Relaxed surfaces of NiTa2O6 (P42/mnm)

Miller indices refer to the conventional cell with roughly a = 4.7 Å, c = 9.2 Å. A slab's termination, or an adsorbate's site, needn't be the most stable one. Unless it was free, the lattice is the bulk crystal's, which may come from another functional.

A (110) slab (16 Ni, 96 O and 32 Ta atoms), relaxed in r2SCAN+rVV10+U:
144
Lattice="9.1012 0 0 0 13.336 0 0 0 27.6054" pbc="T T F"
O 4.551 3.334 7.348
O 4.551 10.002 7.348
O 1.56 3.333 7.415
O 7.541 3.333 7.415
O 1.56 10.001 7.415
O 7.541 10.001 7.415
Ta 3.007 3.334 8.486
Ta 6.095 3.334 8.486
Ta 3.007 10.002 8.486
Ta 6.095 10.002 8.486
O 2.94 1.282 8.642
O 6.161 1.282 8.642
Ni 0 3.334 8.623
O 2.94 5.384 8.643
O 6.161 5.384 8.643
O 2.94 7.95 8.642
O 6.161 7.95 8.642
Ni 0 10.002 8.623
O 2.94 12.052 8.643
O 6.161 12.052 8.643
O 0 1.224 8.677
O 0 5.443 8.678
O 0 7.892 8.677
O 0 12.111 8.678
Ta 1.544 0 9.014
Ni 4.551 0 8.97
Ta 7.557 0 9.014
Ta 1.544 6.668 9.014
Ni 4.551 6.668 8.97
Ta 7.557 6.668 9.014
O 4.551 3.333 9.927
O 4.551 10.001 9.927
O 1.611 3.333 10.076
O 7.49 3.333 10.076
O 1.611 10.001 10.076
O 7.49 10.001 10.076
O 1.553 0.001 10.851
O 7.549 0.001 10.851
O 1.553 6.669 10.851
O 7.549 6.669 10.851
O 4.551 0 10.963
O 4.551 6.668 10.963
Ni 4.551 3.334 11.889
Ni 4.551 10.002 11.889
Ta 1.534 3.334 11.958
Ta 7.567 3.334 11.958
Ta 1.534 10.002 11.958
Ta 7.567 10.002 11.958
O 2.956 1.963 12.111
O 6.145 1.963 12.111
O 0 2.061 12.087
O 0 4.606 12.086
O 2.956 4.705 12.11
O 6.145 4.705 12.11
O 2.956 8.631 12.111
O 6.145 8.631 12.111
O 0 8.729 12.087
O 0 11.274 12.086
O 2.956 11.373 12.11
O 6.145 11.373 12.11
Ni 0 0 12.266
Ta 3.036 0 12.305
Ta 6.065 0 12.305
Ni 0 6.668 12.266
Ta 3.036 6.668 12.305
Ta 6.065 6.668 12.305
O 1.585 0 13.547
O 4.551 0 13.532
O 7.517 0 13.547
O 1.585 6.668 13.547
O 4.551 6.668 13.532
O 7.517 6.668 13.547
O 1.585 3.335 14.057
O 4.551 3.334 14.073
O 7.516 3.335 14.057
O 1.585 10.003 14.057
O 4.551 10.002 14.073
O 7.516 10.003 14.057
Ni 0 3.334 15.338
Ta 3.036 3.334 15.299
Ta 6.065 3.334 15.299
Ni 0 10.002 15.338
Ta 3.036 10.002 15.299
Ta 6.066 10.002 15.299
O 0 1.273 15.518
O 2.956 1.371 15.494
O 6.145 1.371 15.494
O 2.956 5.297 15.494
O 6.145 5.297 15.494
O 0 5.396 15.518
O 0 7.941 15.518
O 2.956 8.039 15.494
O 6.145 8.039 15.494
O 2.956 11.965 15.494
O 6.145 11.965 15.494
O 0 12.064 15.518
Ta 1.535 0 15.646
Ta 7.567 0 15.646
Ta 1.535 6.668 15.646
Ta 7.567 6.668 15.646
Ni 4.551 0 15.716
Ni 4.551 6.668 15.716
O 4.551 3.334 16.641
O 4.551 10.002 16.641
O 1.553 3.334 16.754
O 7.549 3.334 16.754
O 1.553 10.002 16.754
O 7.549 10.002 16.754
O 1.611 0 17.528
O 7.49 0 17.528
O 1.611 6.668 17.528
O 7.49 6.668 17.528
O 4.551 0 17.678
O 4.551 6.668 17.678
Ta 1.544 3.334 18.591
Ni 4.551 3.334 18.635
Ta 7.557 3.334 18.591
Ta 1.544 10.002 18.591
Ni 4.551 10.002 18.635
Ta 7.557 10.002 18.591
O 0 2.11 18.927
O 0 4.559 18.927
O 0 8.778 18.927
O 0 11.227 18.927
Ni 0 0.001 18.981
O 2.94 2.051 18.962
O 6.161 2.051 18.962
O 2.94 4.617 18.961
O 6.161 4.617 18.961
Ni 0 6.669 18.981
O 2.94 8.719 18.962
O 6.161 8.719 18.962
O 2.94 11.285 18.961
O 6.161 11.285 18.961
Ta 3.007 0 19.119
Ta 6.095 0 19.119
Ta 3.007 6.668 19.119
Ta 6.095 6.668 19.119
O 1.56 0 20.189
O 7.541 0 20.189
O 1.56 6.668 20.189
O 7.541 6.668 20.189
O 4.551 0 20.256
O 4.551 6.668 20.256

A (100) slab (8 Ni, 48 O and 16 Ta atoms), relaxed in r2SCAN+rVV10+U:
72
Lattice="4.715 0 0 0 9.1012 0 0 0 33.3141" pbc="T T F"
O 3.132 0 7.437
O 2.94 2.942 7.377
O 2.94 6.159 7.377
Ta 2.51 1.535 8.429
Ni 2.358 4.551 8.403
Ta 2.51 7.566 8.429
O 1.271 0 9.104
O 1.274 2.923 9.281
O 1.274 6.178 9.281
O 3.734 1.571 9.846
O 3.734 7.53 9.846
O 3.788 4.551 9.912
Ni 0.064 0 10.723
Ta 0.061 3.036 10.764
Ta 0.061 6.066 10.764
O 0.972 4.551 11.635
O 1.007 1.583 11.692
O 1.007 7.518 11.692
O 3.312 0 12.23
O 3.359 2.959 12.179
O 3.359 6.142 12.179
Ta 2.402 1.53 13.116
Ni 2.413 4.551 13.132
Ta 2.402 7.571 13.116
O 1.485 0 14.01
O 1.43 2.967 14.062
O 1.43 6.134 14.062
O 3.787 1.584 14.533
O 3.787 7.517 14.533
O 3.851 4.551 14.587
Ni 0.04 0 15.477
Ta 0.044 3.016 15.478
Ta 0.044 6.086 15.478
O 1.004 1.584 16.427
O 0.947 4.551 16.37
O 1.004 7.517 16.427
O 3.305 0 16.944
O 3.362 2.967 16.888
O 3.362 6.134 16.888
Ta 2.402 1.535 17.837
Ni 2.397 4.551 17.838
Ta 2.402 7.566 17.837
O 1.493 0 18.728
O 1.43 2.966 18.782
O 1.43 6.135 18.782
O 3.787 1.583 19.253
O 3.842 4.551 19.305
O 3.787 7.518 19.253
Ni 0.056 0 20.183
Ta 0.045 3.021 20.198
Ta 0.045 6.08 20.198
O 1.002 1.592 21.136
O 0.955 4.551 21.085
O 1.002 7.509 21.136
O 3.365 2.968 21.623
O 3.365 6.133 21.623
O 3.33 0 21.68
Ta 2.419 1.515 22.551
Ni 2.422 4.551 22.592
Ta 2.419 7.586 22.551
O 1.43 0 23.403
O 1.377 2.98 23.469
O 1.377 6.121 23.469
O 3.632 1.627 24.034
O 3.632 7.474 24.034
O 3.628 4.551 24.211
Ni 0 0 24.912
Ta 0.153 3.015 24.885
Ta 0.153 6.086 24.885
O 0.582 1.609 25.938
O 0.775 4.551 25.877
O 0.582 7.493 25.938

A (111) slab (16 Ni, 96 O and 32 Ta atoms), relaxed in r2SCAN+rVV10+U:
144
Lattice="10.25 0 0 4.3378 12.6108 0 0 0 27.4223" pbc="T T F"
O 9.618 0.149 6.833
O 11.961 7.249 7.141
O 4.47 2.084 7.817
O 2.937 4.373 7.85
O 6.618 8.331 7.865
O 8.681 4.148 8.041
O 10.611 10.433 8.139
O 2.108 0.754 8.168
Ta 2.648 6.193 8.237
Ta 4.715 12.5 8.202
Ni 11.203 8.637 8.298
O 5.469 10.729 8.313
O 4.397 6.919 8.39
Ta 2.762 2.565 8.633
O 9.53 7.557 8.684
O 7.207 1.059 8.783
Ta 4.988 8.869 8.757
O 13.393 9.275 9.14
Ni 7.31 11.624 9.125
Ta 5.639 1.735 9.295
Ni 5.37 5.387 9.268
Ta 7.866 7.992 9.31
O 1.075 3.045 9.371
O 6.177 3.634 9.431
O 7.15 6.145 9.454
O 8.266 9.921 9.497
O 9.088 12.482 9.464
Ta 8.065 4.342 9.636
Ta 10.063 10.859 9.807
O 9.867 0.178 9.888
O 12.131 6.369 9.899
O 3.645 2.414 10.228
O 5.851 8.601 10.312
O 10.99 8.985 10.381
Ni 8.077 0.786 10.596
O 8.811 2.714 10.569
O 9.701 5.11 10.555
Ni 10.285 7.048 10.623
O 11.798 11.404 10.574
O 6.589 11.858 10.932
O 4.464 5.529 10.983
Ta 10.521 3.431 11.133
Ta 12.697 9.722 11.125
O 6.217 1.432 11.243
O 8.455 7.734 11.231
O 4.156 10.579 11.477
O 3.287 7.999 11.586
O 1.132 1.697 11.682
O 2.012 4.295 11.652
O 9.306 10.895 11.834
Ta 4.821 12.481 11.783
O 7.179 4.609 11.894
Ta 2.68 6.114 11.866
Ni 2.969 2.541 12.162
Ni 5.12 8.822 12.164
O 9.024 0.417 12.427
O 11.213 6.749 12.43
Ta 5.58 5.144 12.59
Ta 7.673 11.477 12.574
O 3.923 0.761 12.667
O 4.818 3.324 12.724
O 6.109 7.066 12.683
O 6.978 9.609 12.682
O 12.076 9.899 12.944
O 9.954 3.617 13.031
Ta 5.676 1.579 13.072
Ta 7.849 7.892 13.063
O 5.793 12.057 13.346
O 3.672 5.804 13.41
O 7.414 2.32 13.729
Ni 8.107 4.269 13.725
O 8.761 6.226 13.691
O 9.574 8.625 13.73
Ni 10.227 10.582 13.695
O 10.92 12.531 13.691
O 4.412 9.047 14.011
O 2.292 2.794 14.075
Ta 8.32 0.661 14.349
Ta 10.485 6.959 14.358
O 8.38 11.234 14.39
O 6.258 4.952 14.476
O 11.357 5.242 14.739
O 12.225 7.785 14.737
O 13.516 11.527 14.697
O 10.073 1.479 14.753
Ta 10.661 3.374 14.847
Ta 12.754 9.708 14.831
O 4.972 1.824 14.993
O 7.121 8.102 14.99
Ni 2.964 6.029 15.256
Ni 5.115 12.311 15.259
O 11.155 10.242 15.526
Ta 3.263 2.37 15.638
O 9.028 3.956 15.587
Ta 5.404 8.737 15.555
O 2.615 0.544 15.739
O 4.798 6.852 15.835
O 6.072 10.556 15.768
O 3.928 4.273 15.944
O 7.779 0.808 16.178
O 9.879 7.117 16.19
Ta 5.637 5.129 16.295
Ta 7.813 11.42 16.288
O 3.62 9.322 16.437
O 1.495 2.993 16.489
Ni 5.919 1.454 16.825
O 6.536 3.448 16.847
Ni 8.049 7.803 16.798
O 8.633 9.741 16.866
O 9.523 12.137 16.852
O 7.344 5.866 17.039
O 2.233 6.251 17.109
O 4.439 12.437 17.193
O 4.129 2.062 17.533
O 6.203 8.483 17.521
Ta 8.271 3.993 17.614
Ta 10.269 10.509 17.785
O 10.069 4.93 17.923
O 9.246 2.369 17.956
O 11.183 8.707 17.967
O 12.157 11.217 17.99
O 7.009 11.807 18.049
Ta 8.357 0.505 18.126
Ta 10.468 6.859 18.11
Ni 12.964 9.464 18.152
Ni 11.024 3.227 18.296
O 4.941 5.577 18.28
O 6.789 1.181 18.638
Ta 3.097 5.983 18.663
O 8.804 7.295 18.736
Ta 5.322 12.286 18.788
O 3.687 7.933 19.031
O 2.616 4.123 19.107
Ni 7.13 6.215 19.121
Ta 3.37 2.351 19.219
Ta 5.436 8.659 19.184
O 1.639 1.487 19.253
O 7.723 4.419 19.281
O 9.653 10.704 19.38
O 9.526 0.156 19.604
O 11.716 6.52 19.555
O 5.148 10.478 19.571
O 6.374 7.603 20.28
O 4.379 2.092 20.587

A (110) slab (24 Ni, 144 O and 48 Ta atoms), relaxed in r2SCAN+rVV10+U with the first 72 atoms held:
216
Lattice="9.1012 0 0 0 13.336 0 0 0 34.2735" pbc="T T F"
O 1.584 3.334 14.118
O 7.517 3.334 14.118
O 1.584 10.002 14.118
O 7.517 10.002 14.118
O 4.551 3.334 14.198
O 4.551 10.002 14.198
Ta 1.533 0 15.47
Ni 4.551 0 15.47
Ta 7.568 0 15.47
O 0 1.272 15.47
O 2.966 1.352 15.47
O 6.135 1.352 15.47
Ni 0 3.334 15.47
Ta 3.018 3.334 15.47
Ta 6.083 3.334 15.47
O 2.966 5.316 15.47
O 6.135 5.316 15.47
O 0 5.396 15.47
Ta 1.533 6.668 15.47
Ni 4.551 6.668 15.47
Ta 7.568 6.668 15.47
O 0 7.94 15.47
O 2.966 8.02 15.47
O 6.135 8.02 15.47
Ni 0 10.002 15.47
Ta 3.018 10.002 15.47
Ta 6.083 10.002 15.47
O 2.966 11.984 15.47
O 6.135 11.984 15.47
O 0 12.064 15.47
O 4.551 3.334 16.742
O 4.551 10.002 16.742
O 1.584 3.334 16.821
O 7.517 3.334 16.821
O 1.584 10.002 16.821
O 7.517 10.002 16.821
O 1.584 0 17.452
O 4.551 0 17.532
O 7.517 0 17.452
O 1.584 6.668 17.452
O 4.551 6.668 17.532
O 7.517 6.668 17.452
Ni 0 0 18.804
Ta 3.018 0 18.804
Ta 6.083 0 18.804
O 2.966 1.982 18.804
O 6.135 1.982 18.804
O 0 2.062 18.804
Ta 1.533 3.334 18.804
Ni 4.551 3.334 18.804
Ta 7.568 3.334 18.804
O 0 4.606 18.804
O 2.966 4.686 18.804
O 6.135 4.686 18.804
Ni 0 6.668 18.804
Ta 3.018 6.668 18.804
Ta 6.083 6.668 18.804
O 0 8.73 18.804
O 2.966 8.65 18.804
O 6.135 8.65 18.804
Ta 1.533 10.002 18.804
Ni 4.551 10.002 18.804
Ta 7.568 10.002 18.804
O 0 11.274 18.804
O 2.966 11.354 18.804
O 6.135 11.354 18.804
O 4.551 0 20.076
O 4.551 6.668 20.076
O 1.584 0 20.155
O 7.517 0 20.155
O 1.584 6.668 20.155
O 7.517 6.668 20.155
O 4.551 3.334 7.432
O 4.551 10.002 7.432
O 1.56 3.334 7.485
O 7.541 3.334 7.485
O 1.56 10.002 7.485
O 7.541 10.002 7.485
O 2.946 1.276 8.639
O 6.155 1.276 8.639
Ta 3.001 3.334 8.566
Ta 6.1 3.334 8.566
O 2.946 5.391 8.64
O 6.155 5.391 8.64
O 2.946 7.944 8.639
O 6.155 7.944 8.639
Ta 3.001 10.002 8.566
Ta 6.1 10.002 8.566
O 2.946 12.059 8.64
O 6.155 12.059 8.64
O 0 1.226 8.661
Ni 0 3.334 8.695
O 0 5.442 8.662
O 0 7.894 8.661
Ni 0 10.002 8.695
O 0 12.11 8.662
Ni 4.551 0 8.906
Ni 4.551 6.668 8.906
Ta 1.543 0 8.977
Ta 7.558 0 8.977
Ta 1.543 6.668 8.977
Ta 7.558 6.668 8.977
O 4.551 3.333 10.01
O 4.551 10.001 10.01
O 1.626 3.334 10.153
O 7.475 3.334 10.153
O 1.626 10.002 10.153
O 7.475 10.002 10.153
O 1.548 0 10.818
O 7.554 0 10.818
O 1.548 6.668 10.818
O 7.554 6.668 10.818
O 4.551 0 10.904
O 4.551 6.668 10.904
Ni 4.551 3.334 12.001
Ni 4.551 10.002 12.002
O 2.962 1.954 12.14
O 6.14 1.954 12.14
O 0 2.056 12.123
Ta 1.533 3.334 12.066
Ta 7.568 3.334 12.066
O 0 4.612 12.123
O 2.961 4.714 12.139
O 6.14 4.714 12.139
O 2.962 8.622 12.14
O 6.14 8.622 12.14
O 0 8.724 12.123
Ta 1.533 10.002 12.066
Ta 7.568 10.002 12.066
O 0 11.28 12.123
O 2.961 11.382 12.139
O 6.14 11.382 12.139
Ni 0 0 12.203
Ta 3.044 0 12.22
Ta 6.057 0 12.22
Ni 0 6.668 12.203
Ta 3.044 6.668 12.22
Ta 6.057 6.668 12.22
O 1.568 0 13.484
O 4.551 0 13.453
O 7.533 0 13.484
O 1.568 6.668 13.484
O 4.551 6.668 13.453
O 7.533 6.668 13.484
O 1.568 3.334 20.79
O 4.551 3.334 20.82
O 7.533 3.334 20.79
O 1.568 10.002 20.79
O 4.551 10.002 20.82
O 7.533 10.002 20.79
O 2.962 1.38 22.134
O 6.14 1.38 22.134
Ni 0 3.334 22.071
Ta 3.044 3.334 22.053
Ta 6.057 3.334 22.053
O 2.962 5.288 22.134
O 6.14 5.288 22.134
O 2.962 8.048 22.134
O 6.14 8.048 22.134
Ni 0 10.002 22.071
Ta 3.044 10.002 22.053
Ta 6.057 10.002 22.053
O 2.962 11.956 22.134
O 6.139 11.956 22.134
Ta 1.533 0 22.207
Ta 7.568 0 22.207
O 0 1.278 22.15
O 0 5.39 22.15
Ta 1.533 6.668 22.207
Ta 7.568 6.668 22.207
O 0 7.946 22.15
O 0 12.058 22.15
Ni 4.551 0 22.272
Ni 4.551 6.668 22.272
O 4.551 3.334 23.369
O 4.551 10.002 23.369
O 1.547 3.334 23.455
O 7.554 3.334 23.455
O 1.547 10.002 23.455
O 7.554 10.002 23.455
O 1.626 0 24.121
O 7.475 0 24.121
O 1.626 6.668 24.121
O 7.475 6.668 24.121
O 4.551 0 24.263
O 4.551 6.668 24.263
Ta 1.543 3.334 25.296
Ta 7.558 3.334 25.296
Ta 1.543 10.002 25.296
Ta 7.558 10.002 25.296
Ni 4.551 3.334 25.368
Ni 4.551 10.002 25.368
Ni 0 0 25.578
O 0 2.108 25.612
O 2.946 2.057 25.634
O 6.155 2.057 25.634
O 0 4.56 25.612
O 2.946 4.61 25.634
O 6.155 4.61 25.634
Ni 0 6.668 25.578
O 2.946 8.725 25.634
O 6.155 8.725 25.634
O 0 8.776 25.612
O 0 11.228 25.612
O 2.946 11.278 25.634
O 6.155 11.278 25.634
Ta 3.001 0 25.707
Ta 6.1 0 25.707
Ta 3.001 6.668 25.707
Ta 6.1 6.668 25.707
O 1.56 0 26.788
O 4.551 0 26.841
O 7.541 0 26.788
O 1.56 6.668 26.788
O 4.551 6.668 26.841
O 7.541 6.668 26.788
